Relaxed point defects in ZnBe2Te3 (P61)

Each is one defect in a periodic cell, named by the atoms that it adds and removes. Nearby atoms may have rearranged, and its site needn't be the most stable one. Unless it was free, the lattice is the bulk crystal's, which may come from another functional.

Sb in place of one Te atom (Be84SbTe125Zn42, charge -1), relaxed in r2SCAN+rVV10:
252
Lattice="17.6457 -6.1127 0 14.1166 12.2253 0 0 0 20.1738" pbc="T T T"
Be 16.449 -4.092 0.037
Zn 2.388 0.01 -0.002
Zn 9.416 0.025 0.008
Be 12.907 2.021 0.036
Be 19.971 2.02 0.036
Be 27.024 2.015 0.036
Be 16.441 8.137 0.037
Be 23.494 8.14 0.037
Be 5.847 2.015 0.085
Te 5.922 -1.924 2.437
Te 12.982 -1.934 2.441
Te 20.032 -1.915 2.441
Te 9.453 4.17 2.447
Te 16.511 4.185 2.44
Te 23.566 4.185 2.44
Te 12.973 10.289 2.439
Te 16.337 -4.1 2.514
Sb 5.688 2.013 2.498
Te 12.798 2.014 2.513
Te 19.862 2.012 2.514
Te 26.916 2.012 2.513
Te 16.342 8.126 2.515
Te 23.386 8.131 2.514
Te 2.416 -0.132 2.592
Te 9.484 -0.096 2.6
Te 16.527 -0.111 2.582
Te 23.591 -0.119 2.587
Te 13.015 5.997 2.587
Te 20.069 5.987 2.585
Te 27.127 5.992 2.583
Zn 11.76 -4.069 3.336
Zn 18.841 -4.06 3.326
Be 8.199 -2.023 3.322
Be 15.257 -2.047 3.332
Zn 22.361 2.039 3.338
Zn 8.093 2.051 3.3
Zn 15.283 2.055 3.336
Be 4.682 4.029 3.323
Be 11.716 4.075 3.33
Be 18.788 4.063 3.335
Be 25.843 4.067 3.334
Zn 11.759 8.159 3.342
Zn 18.849 8.172 3.33
Be 15.25 10.182 3.33
Be 4.723 0.005 3.387
Be 11.759 -0.042 3.395
Be 18.816 -0.04 3.39
Be 8.234 6.062 3.385
Be 15.301 6.082 3.398
Be 22.356 6.079 3.394
Be 29.414 6.077 3.395
Te 8.158 -1.939 5.797
Te 15.222 -1.948 5.8
Te 22.278 -1.942 5.806
Te 11.692 4.168 5.801
Te 18.75 4.166 5.802
Te 25.809 4.166 5.801
Te 15.219 10.281 5.8
Te 11.896 -4.079 5.94
Te 18.965 -4.079 5.936
Te 4.662 -0.137 5.884
Te 11.723 -0.137 5.88
Te 18.779 -0.135 5.876
Te 8.389 2.036 5.93
Te 15.427 2.033 5.942
Te 22.487 2.036 5.944
Te 8.189 5.975 5.874
Te 15.253 5.982 5.88
Te 22.309 5.982 5.876
Te 29.367 5.981 5.877
Te 11.901 8.146 5.944
Te 18.963 8.146 5.939
Zn 16.472 -4.066 6.696
Be 2.356 -0.036 6.699
Be 9.401 -0.025 6.698
Be 16.465 -0.036 6.698
Be 23.514 -0.042 6.699
Zn 5.893 2.046 6.674
Zn 12.927 2.045 6.701
Zn 19.99 2.041 6.699
Zn 27.047 2.038 6.696
Be 12.934 6.075 6.698
Be 19.991 6.079 6.698
Be 27.049 6.078 6.697
Zn 16.468 8.166 6.696
Zn 23.511 8.169 6.697
Be 12.977 -2.06 6.757
Be 20.045 -2.059 6.759
Be 9.445 4.045 6.759
Be 16.505 4.052 6.757
Be 23.563 4.054 6.757
Be 12.978 10.166 6.758
Be 20.029 10.174 6.76
Te 13.032 -2.139 9.24
Te 20.091 -2.145 9.242
Te 2.237 -0.022 9.167
Te 9.298 -0.023 9.166
Te 16.359 -0.022 9.166
Te 23.413 -0.022 9.167
Te 9.505 3.968 9.243
Te 16.563 3.971 9.239
Te 23.619 3.971 9.239
Te 12.828 6.091 9.165
Te 19.887 6.09 9.166
Te 26.942 6.09 9.165
Te 13.029 10.086 9.24
Te 20.09 10.086 9.243
Te 16.545 -3.957 9.303
Te 20.074 2.148 9.306
Te 5.961 2.157 9.293
Te 13.016 2.153 9.307
Te 27.13 2.151 9.304
Te 16.547 8.269 9.303
Te 23.602 8.266 9.305
Be 18.85 -4.103 10.064
Be 8.268 -2.019 10.124
Be 15.326 -2.02 10.122
Zn 4.695 0.009 10.061
Zn 11.751 -0.001 10.069
Zn 18.815 -0.01 10.073
Be 8.26 2.009 10.064
Be 15.322 2.01 10.063
Be 22.381 2.009 10.064
Be 4.742 4.087 10.122
Be 11.796 4.093 10.124
Be 18.858 4.09 10.121
Be 25.913 4.09 10.121
Zn 8.223 6.102 10.063
Zn 15.287 6.113 10.062
Zn 22.344 6.108 10.069
Zn 29.396 6.115 10.064
Be 11.791 8.123 10.062
Be 18.853 8.125 10.064
Be 25.908 8.125 10.062
Be 15.324 10.206 10.122
Te 18.783 -4.182 12.529
Te 8.196 1.932 12.53
Te 15.255 1.931 12.528
Te 22.313 1.932 12.529
Te 11.725 8.043 12.527
Te 18.783 8.043 12.528
Te 25.843 8.045 12.528
Te 8.377 -2.011 12.602
Te 15.433 -2.011 12.602
Te 4.846 4.102 12.602
Te 11.905 4.102 12.602
Te 18.964 4.102 12.6
Te 26.019 4.102 12.601
Te 15.432 10.213 12.601
Te 4.64 0.124 12.666
Te 11.701 0.121 12.672
Te 18.757 0.12 12.673
Te 8.17 6.232 12.667
Te 15.23 6.232 12.668
Te 22.287 6.235 12.671
Te 29.343 6.232 12.669
Be 16.508 -4.067 13.426
Zn 12.942 -2.045 13.436
Zn 20 -2.049 13.434
Be 5.921 2.047 13.432
Be 12.98 2.047 13.428
Be 20.038 2.046 13.427
Zn 9.414 4.066 13.434
Zn 16.473 4.064 13.429
Zn 23.527 4.068 13.433
Be 9.448 8.157 13.426
Be 16.508 8.158 13.427
Be 23.567 8.16 13.428
Zn 12.939 10.178 13.43
Zn 20 10.183 13.424
Be 2.355 0.038 13.488
Be 9.413 0.04 13.489
Be 16.471 0.038 13.489
Be 23.531 0.038 13.488
Be 12.943 6.151 13.488
Be 20 6.152 13.489
Be 27.057 6.151 13.488
Te 16.546 -4.166 15.889
Te 5.958 1.95 15.89
Te 13.016 1.949 15.891
Te 20.076 1.948 15.89
Te 9.488 8.061 15.889
Te 16.546 8.06 15.89
Te 23.604 8.063 15.892
Te 12.809 -2.03 16.035
Te 19.863 -2.031 16.032
Te 2.395 0.132 15.964
Te 9.458 0.133 15.963
Te 16.512 0.134 15.967
Te 23.573 0.136 15.963
Te 9.279 4.084 16.032
Te 16.337 4.083 16.031
Te 23.396 4.083 16.033
Te 12.985 6.245 15.966
Te 20.045 6.246 15.967
Te 27.101 6.246 15.967
Te 12.807 10.195 16.032
Te 19.871 10.192 16.025
Zn 8.247 -2.04 16.804
Zn 15.306 -2.048 16.798
Be 4.714 0.032 16.789
Be 11.772 0.039 16.795
Be 18.831 0.038 16.791
Be 15.26 2.063 16.849
Zn 4.715 4.073 16.802
Zn 11.771 4.067 16.8
Zn 18.835 4.068 16.797
Zn 25.892 4.066 16.799
Be 8.243 6.151 16.794
Be 15.302 6.152 16.792
Be 22.362 6.153 16.791
Be 29.419 6.151 16.791
Be 11.731 8.173 16.849
Be 18.792 8.176 16.849
Zn 15.304 10.181 16.801
Be 11.731 -4.051 16.85
Be 18.791 -4.053 16.854
Be 8.206 2.062 16.855
Be 22.321 2.061 16.852
Te 4.824 0.023 19.235
Te 11.675 -3.969 19.328
Te 18.74 -3.972 19.329
Te 11.874 0.023 19.256
Te 18.936 0.024 19.252
Te 8.14 2.144 19.315
Te 15.201 2.145 19.326
Te 22.266 2.139 19.328
Te 8.346 6.132 19.254
Te 15.408 6.137 19.255
Te 22.465 6.138 19.254
Te 29.527 6.135 19.254
Te 11.674 8.253 19.327
Te 18.734 8.257 19.325
Te 15.226 -2.151 19.397
Te 8.168 -2.14 19.403
Te 4.633 3.958 19.387
Te 11.69 3.963 19.398
Te 18.752 3.962 19.396
Te 25.81 3.963 19.398
Te 15.226 10.081 19.4
Be 16.444 4.104 20.15
Be 12.917 10.213 20.15
Be 5.853 -2 20.152
Be 12.916 -2.006 20.151
Be 19.98 -2.006 20.156
Zn 16.482 0.01 20.155
Zn 23.537 -0.01 20.167
Be 9.379 4.095 20.162
Be 23.499 4.103 20.15
Zn 12.953 6.116 20.162
Zn 20.009 6.121 20.159
Zn 27.073 6.12 20.158

Sb in place of one Te atom (Be84SbTe125Zn42, charge +1), relaxed in r2SCAN+rVV10:
252
Lattice="17.6457 -6.1127 0 14.1166 12.2253 0 0 0 20.1738" pbc="T T T"
Be 16.434 -4.096 0.04
Be 12.888 2.013 0.04
Be 19.954 2.02 0.039
Be 27.016 2.012 0.041
Be 16.427 8.133 0.041
Be 23.486 8.124 0.038
Be 5.822 2.016 0.069
Te 5.926 -1.962 2.444
Te 12.979 -1.936 2.443
Te 20.05 -1.922 2.44
Te 9.419 4.149 2.442
Te 16.504 4.18 2.444
Te 23.573 4.178 2.442
Te 13.005 10.302 2.444
Te 16.345 -4.105 2.517
Sb 5.688 2.008 2.485
Te 12.794 2 2.517
Te 19.862 2.009 2.517
Te 26.93 1.999 2.517
Te 16.335 8.116 2.519
Te 23.4 8.104 2.516
Te 2.467 -0.104 2.583
Te 9.464 -0.131 2.582
Te 16.536 -0.125 2.576
Te 23.593 -0.114 2.58
Te 12.992 5.98 2.583
Te 20.066 5.974 2.58
Te 27.136 5.98 2.582
Zn 18.849 -4.062 3.337
Be 8.21 -2.076 3.345
Be 15.266 -2.053 3.346
Zn 8.161 2.002 3.349
Zn 15.293 2.044 3.343
Zn 22.36 2.041 3.34
Be 4.71 4.036 3.349
Be 18.786 4.054 3.347
Be 25.85 4.051 3.342
Zn 18.837 8.137 3.348
Zn 25.891 8.144 3.341
Zn 11.782 8.162 3.339
Be 15.288 10.174 3.347
Be 4.798 -0.043 3.431
Be 11.765 -0.048 3.413
Be 18.831 -0.038 3.402
Be 11.714 4.041 3.353
Be 8.239 6.057 3.403
Be 15.291 6.064 3.41
Be 22.356 6.061 3.405
Be 29.426 6.071 3.408
Te 8.157 -1.963 5.807
Te 15.215 -1.953 5.805
Te 22.274 -1.941 5.815
Te 11.681 4.155 5.805
Te 18.741 4.157 5.806
Te 25.804 4.155 5.802
Te 15.223 10.276 5.8
Te 11.898 -4.088 5.944
Te 18.966 -4.08 5.942
Te 4.668 -0.148 5.896
Te 11.712 -0.14 5.882
Te 18.771 -0.133 5.879
Te 8.373 2.023 5.941
Te 15.423 2.031 5.943
Te 22.485 2.032 5.943
Te 8.183 5.974 5.881
Te 15.241 5.979 5.88
Te 22.301 5.971 5.881
Te 29.366 5.98 5.882
Te 11.901 8.146 5.941
Te 18.956 8.137 5.949
Zn 16.468 -4.067 6.705
Be 2.343 -0.035 6.712
Be 9.384 -0.045 6.714
Be 16.451 -0.039 6.707
Be 23.503 -0.036 6.714
Zn 12.924 2.039 6.709
Zn 19.988 2.041 6.707
Zn 27.046 2.038 6.703
Zn 5.86 2.053 6.71
Be 12.919 6.076 6.705
Be 19.983 6.069 6.709
Be 27.043 6.068 6.705
Zn 23.514 8.147 6.706
Zn 16.457 8.16 6.709
Be 12.965 -2.069 6.769
Be 20.028 -2.056 6.774
Be 9.426 4.05 6.771
Be 23.555 4.048 6.767
Be 16.493 4.052 6.767
Be 12.969 10.168 6.767
Be 20.024 10.16 6.782
Te 13.035 -2.151 9.242
Te 20.091 -2.146 9.245
Te 2.24 -0.021 9.169
Te 9.3 -0.026 9.172
Te 16.357 -0.021 9.168
Te 23.415 -0.021 9.172
Te 9.504 3.962 9.241
Te 16.563 3.966 9.24
Te 23.623 3.964 9.241
Te 12.828 6.09 9.166
Te 19.889 6.088 9.17
Te 26.944 6.087 9.166
Te 13.034 10.08 9.24
Te 16.542 -3.961 9.306
Te 5.954 2.149 9.31
Te 13.011 2.148 9.307
Te 20.07 2.149 9.308
Te 27.129 2.146 9.305
Te 16.543 8.265 9.308
Te 23.601 8.257 9.308
Te 20.095 10.073 9.251
Be 18.85 -4.105 10.069
Be 8.276 -2.026 10.131
Be 15.331 -2.02 10.128
Zn 4.698 -0.011 10.073
Zn 11.759 -0.011 10.073
Zn 18.814 -0.007 10.075
Be 8.263 2.003 10.071
Be 15.32 2.007 10.068
Be 22.378 2.008 10.068
Be 4.745 4.091 10.13
Be 11.802 4.091 10.127
Be 18.859 4.09 10.127
Be 25.918 4.088 10.126
Zn 8.226 6.099 10.067
Zn 15.288 6.106 10.064
Zn 22.346 6.1 10.073
Zn 29.4 6.108 10.066
Be 11.791 8.118 10.065
Be 18.85 8.115 10.07
Be 25.908 8.116 10.068
Be 15.33 10.205 10.129
Te 18.779 -4.187 12.529
Te 8.196 1.927 12.531
Te 15.251 1.928 12.53
Te 22.31 1.929 12.529
Te 11.723 8.038 12.527
Te 18.78 8.04 12.531
Te 25.841 8.037 12.531
Te 8.373 -2.014 12.605
Te 15.427 -2.013 12.605
Te 4.837 4.102 12.605
Te 11.901 4.1 12.603
Te 18.959 4.101 12.603
Te 26.015 4.097 12.603
Te 15.426 10.212 12.604
Te 4.638 0.121 12.671
Te 11.699 0.117 12.672
Te 18.751 0.123 12.672
Te 8.168 6.229 12.668
Te 15.228 6.23 12.666
Te 22.285 6.232 12.672
Te 29.341 6.231 12.668
Be 16.503 -4.068 13.429
Zn 12.934 -2.052 13.437
Zn 19.987 -2.047 13.425
Be 5.916 2.048 13.428
Be 12.974 2.046 13.429
Be 20.035 2.047 13.427
Zn 9.409 4.064 13.432
Zn 16.469 4.062 13.428
Zn 23.522 4.065 13.434
Be 9.445 8.155 13.427
Be 16.503 8.158 13.428
Be 23.565 8.156 13.429
Zn 12.932 10.174 13.426
Zn 19.996 10.18 13.422
Be 2.349 0.035 13.489
Be 9.409 0.034 13.49
Be 16.464 0.036 13.491
Be 23.526 0.038 13.486
Be 12.94 6.149 13.488
Be 19.997 6.15 13.489
Be 27.055 6.145 13.49
Te 16.549 -4.166 15.892
Te 5.956 1.95 15.887
Te 13.014 1.95 15.893
Te 20.075 1.95 15.889
Te 9.489 8.059 15.89
Te 16.545 8.061 15.891
Te 23.608 8.059 15.891
Te 12.807 -2.038 16.037
Te 19.857 -2.034 16.025
Te 2.401 0.129 15.964
Te 9.461 0.13 15.966
Te 16.515 0.131 15.969
Te 23.577 0.135 15.96
Te 9.274 4.078 16.031
Te 16.334 4.078 16.031
Te 23.394 4.077 16.034
Te 12.987 6.241 15.967
Te 20.047 6.242 15.967
Te 27.106 6.238 15.969
Te 12.807 10.188 16.03
Te 19.868 10.183 16.023
Zn 8.249 -2.048 16.788
Zn 15.307 -2.05 16.794
Be 4.724 0.025 16.782
Be 11.779 0.034 16.792
Be 18.836 0.038 16.788
Be 22.32 2.056 16.85
Zn 4.711 4.074 16.781
Zn 11.768 4.066 16.796
Zn 18.834 4.067 16.792
Zn 25.891 4.061 16.797
Be 8.246 6.147 16.791
Be 15.305 6.148 16.79
Be 22.365 6.148 16.789
Be 29.426 6.145 16.789
Be 18.793 8.167 16.85
Zn 15.305 10.178 16.793
Be 11.736 -4.061 16.852
Be 18.796 -4.058 16.852
Be 8.205 2.054 16.851
Be 15.261 2.059 16.851
Be 11.735 8.167 16.851
Te 4.822 0.013 19.234
Te 11.667 -3.977 19.33
Te 18.731 -3.966 19.329
Te 11.865 0.013 19.256
Te 18.928 0.022 19.251
Te 8.13 2.14 19.317
Te 15.187 2.146 19.329
Te 22.25 2.143 19.326
Te 8.338 6.129 19.254
Te 15.395 6.132 19.256
Te 22.46 6.126 19.253
Te 29.524 6.13 19.253
Te 11.669 8.257 19.329
Te 18.724 8.253 19.328
Te 8.16 -2.158 19.392
Te 15.216 -2.157 19.396
Te 4.63 3.963 19.372
Te 11.68 3.956 19.399
Te 18.74 3.96 19.394
Te 25.807 3.954 19.398
Te 15.226 10.079 19.396
Zn 16.469 0.004 20.147
Be 5.848 -2.008 20.155
Be 12.905 -2.016 20.153
Be 19.973 -2.003 20.152
Zn 2.376 0.012 20.159
Zn 9.402 0.007 20.157
Zn 23.522 0.002 20.158
Be 9.361 4.097 20.157
Be 16.433 4.106 20.155
Be 23.496 4.098 20.153
Zn 12.936 6.115 20.159
Zn 20.001 6.115 20.154
Zn 27.068 6.11 20.155
Be 12.917 10.217 20.155

Sb in place of one Te atom (Be84SbTe125Zn42, atomic moments summing to 0.6 μB), relaxed in r2SCAN+rVV10:
252
Lattice="17.6457 -6.1127 0 14.1166 12.2253 0 0 0 20.1738" pbc="T T T"
Be 16.443 -4.095 0.039
Be 12.897 2.019 0.039
Be 19.963 2.021 0.038
Be 27.024 2.016 0.04
Be 16.436 8.135 0.041
Be 23.491 8.13 0.036
Be 5.839 2.021 0.067
Te 5.924 -1.955 2.444
Te 12.978 -1.933 2.444
Te 20.051 -1.917 2.44
Te 9.423 4.161 2.44
Te 16.505 4.189 2.443
Te 23.572 4.182 2.444
Te 13.001 10.303 2.444
Te 16.344 -4.1 2.517
Sb 5.689 2.014 2.487
Te 12.792 2.008 2.517
Te 19.861 2.014 2.516
Te 26.929 2.005 2.517
Te 16.336 8.123 2.52
Te 23.396 8.113 2.515
Te 2.465 -0.102 2.585
Te 9.465 -0.124 2.584
Te 16.534 -0.116 2.578
Te 23.591 -0.106 2.584
Te 12.995 5.988 2.586
Te 20.067 5.979 2.584
Te 27.135 5.983 2.584
Zn 11.77 -4.078 3.337
Zn 18.847 -4.057 3.332
Be 8.203 -2.063 3.339
Be 15.262 -2.046 3.34
Zn 8.162 2.019 3.338
Zn 22.353 2.046 3.345
Zn 15.288 2.053 3.338
Be 4.705 4.042 3.341
Be 11.71 4.055 3.345
Be 18.783 4.062 3.343
Be 25.847 4.058 3.339
Zn 18.834 8.144 3.347
Zn 11.776 8.168 3.34
Be 15.282 10.186 3.34
Be 4.786 -0.036 3.428
Be 11.759 -0.042 3.407
Be 18.826 -0.035 3.397
Be 8.232 6.065 3.398
Be 15.288 6.075 3.405
Be 22.355 6.068 3.402
Be 29.422 6.076 3.403
Te 8.158 -1.954 5.805
Te 15.219 -1.948 5.802
Te 22.276 -1.936 5.811
Te 11.683 4.164 5.802
Te 18.745 4.164 5.805
Te 25.809 4.159 5.802
Te 15.225 10.281 5.799
Te 11.899 -4.084 5.942
Te 18.969 -4.076 5.94
Te 4.67 -0.139 5.896
Te 11.715 -0.134 5.881
Te 18.776 -0.127 5.878
Te 8.377 2.031 5.939
Te 15.424 2.038 5.942
Te 22.488 2.036 5.947
Te 8.186 5.978 5.878
Te 15.245 5.984 5.879
Te 22.305 5.976 5.88
Te 29.369 5.982 5.88
Te 11.906 8.15 5.942
Te 18.96 8.144 5.948
Zn 16.471 -4.064 6.7
Be 2.35 -0.032 6.706
Be 9.392 -0.039 6.708
Be 16.459 -0.033 6.701
Be 23.511 -0.035 6.709
Zn 12.926 2.046 6.706
Zn 19.992 2.048 6.707
Zn 27.053 2.039 6.697
Zn 5.871 2.062 6.702
Be 12.927 6.077 6.701
Be 19.988 6.074 6.705
Be 27.049 6.072 6.7
Zn 16.462 8.164 6.702
Zn 23.515 8.154 6.703
Be 12.972 -2.063 6.762
Be 20.036 -2.052 6.768
Be 9.436 4.055 6.765
Be 16.5 4.057 6.763
Be 23.563 4.053 6.764
Be 12.978 10.171 6.762
Be 20.029 10.167 6.777
Te 13.033 -2.144 9.24
Te 20.092 -2.142 9.245
Te 2.24 -0.018 9.167
Te 9.298 -0.021 9.17
Te 16.358 -0.015 9.166
Te 23.416 -0.017 9.17
Te 9.505 3.968 9.24
Te 16.564 3.972 9.239
Te 23.624 3.968 9.24
Te 12.829 6.095 9.164
Te 19.889 6.093 9.168
Te 26.945 6.091 9.164
Te 13.035 10.083 9.238
Te 16.543 -3.957 9.304
Te 27.13 2.149 9.301
Te 5.956 2.156 9.308
Te 13.012 2.156 9.307
Te 20.072 2.156 9.309
Te 16.543 8.27 9.304
Te 23.6 8.262 9.307
Te 20.093 10.081 9.25
Be 18.848 -4.1 10.066
Be 8.272 -2.021 10.129
Be 15.329 -2.015 10.123
Zn 4.696 0 10.071
Zn 11.755 -0.003 10.071
Zn 18.815 -0.001 10.075
Be 8.261 2.01 10.068
Be 15.32 2.014 10.065
Be 22.379 2.013 10.066
Be 4.742 4.096 10.128
Be 11.8 4.097 10.125
Be 18.858 4.096 10.126
Be 25.918 4.091 10.123
Zn 8.224 6.103 10.066
Zn 15.287 6.113 10.062
Zn 22.345 6.103 10.073
Zn 29.4 6.111 10.063
Be 11.789 8.125 10.062
Be 18.849 8.122 10.067
Be 25.907 8.122 10.065
Be 15.328 10.209 10.126
Te 18.782 -4.185 12.529
Te 8.197 1.932 12.53
Te 15.254 1.932 12.529
Te 22.313 1.932 12.529
Te 11.724 8.042 12.527
Te 18.781 8.042 12.53
Te 25.843 8.042 12.531
Te 8.375 -2.01 12.605
Te 15.431 -2.011 12.603
Te 4.842 4.105 12.605
Te 11.902 4.104 12.603
Te 18.963 4.104 12.604
Te 26.018 4.1 12.602
Te 15.428 10.213 12.603
Te 4.639 0.124 12.671
Te 11.701 0.123 12.672
Te 18.756 0.124 12.674
Te 8.171 6.234 12.668
Te 15.229 6.233 12.666
Te 22.287 6.235 12.673
Te 29.344 6.233 12.667
Be 16.507 -4.067 13.428
Zn 12.94 -2.047 13.437
Zn 19.994 -2.048 13.43
Be 5.92 2.049 13.429
Be 12.979 2.049 13.428
Be 20.039 2.048 13.428
Zn 9.412 4.069 13.434
Zn 16.473 4.065 13.428
Zn 23.526 4.068 13.433
Be 9.45 8.159 13.427
Be 16.507 8.159 13.428
Be 23.568 8.16 13.429
Zn 12.936 10.177 13.429
Zn 19.998 10.181 13.423
Be 2.352 0.036 13.49
Be 9.413 0.039 13.489
Be 16.469 0.039 13.49
Be 23.531 0.041 13.487
Be 27.058 6.148 13.488
Be 12.943 6.152 13.487
Be 20 6.153 13.49
Te 16.547 -4.165 15.893
Te 5.955 1.952 15.887
Te 13.013 1.954 15.893
Te 20.074 1.954 15.891
Te 9.488 8.063 15.892
Te 16.544 8.064 15.893
Te 23.605 8.062 15.892
Te 12.806 -2.033 16.037
Te 19.859 -2.032 16.031
Te 2.399 0.131 15.967
Te 9.46 0.134 15.966
Te 16.514 0.136 15.97
Te 23.578 0.14 15.963
Te 9.276 4.082 16.033
Te 16.334 4.083 16.032
Te 23.394 4.081 16.034
Te 12.987 6.246 15.968
Te 20.046 6.248 15.969
Te 27.105 6.242 15.969
Te 12.807 10.191 16.033
Te 19.867 10.188 16.026
Zn 8.248 -2.043 16.791
Zn 15.306 -2.047 16.796
Be 4.72 0.032 16.785
Be 11.776 0.04 16.792
Be 18.833 0.041 16.789
Be 8.202 2.059 16.849
Zn 4.712 4.076 16.784
Zn 11.769 4.07 16.799
Zn 18.832 4.072 16.794
Zn 25.89 4.066 16.799
Be 29.422 6.149 16.79
Be 8.246 6.152 16.791
Be 15.303 6.153 16.792
Be 22.363 6.152 16.791
Zn 15.303 10.181 16.799
Be 11.733 -4.056 16.851
Be 18.792 -4.055 16.853
Be 15.258 2.064 16.851
Be 22.319 2.06 16.851
Be 11.732 8.171 16.851
Be 18.789 8.173 16.851
Te 4.826 0.019 19.237
Te 11.671 -3.973 19.33
Te 18.737 -3.967 19.331
Te 11.87 0.02 19.257
Te 18.931 0.024 19.253
Te 8.135 2.145 19.315
Te 22.257 2.145 19.328
Te 15.192 2.151 19.33
Te 8.344 6.135 19.254
Te 15.4 6.138 19.257
Te 22.461 6.131 19.255
Te 29.527 6.132 19.255
Te 11.674 8.259 19.33
Te 18.729 8.256 19.329
Te 8.162 -2.153 19.395
Te 15.221 -2.155 19.397
Te 4.635 3.964 19.378
Te 11.684 3.962 19.401
Te 18.745 3.962 19.396
Te 25.809 3.958 19.399
Te 15.229 10.08 19.401
Zn 16.473 0.008 20.148
Be 5.852 -2.005 20.154
Be 12.911 -2.012 20.152
Be 19.981 -2.003 20.151
Zn 2.383 0.011 20.159
Zn 9.408 0.013 20.157
Zn 23.532 0.002 20.161
Be 9.369 4.098 20.153
Be 16.439 4.108 20.153
Be 23.5 4.101 20.153
Zn 12.945 6.118 20.163
Zn 20.004 6.118 20.157
Zn 27.072 6.115 20.158
Be 12.922 10.217 20.154
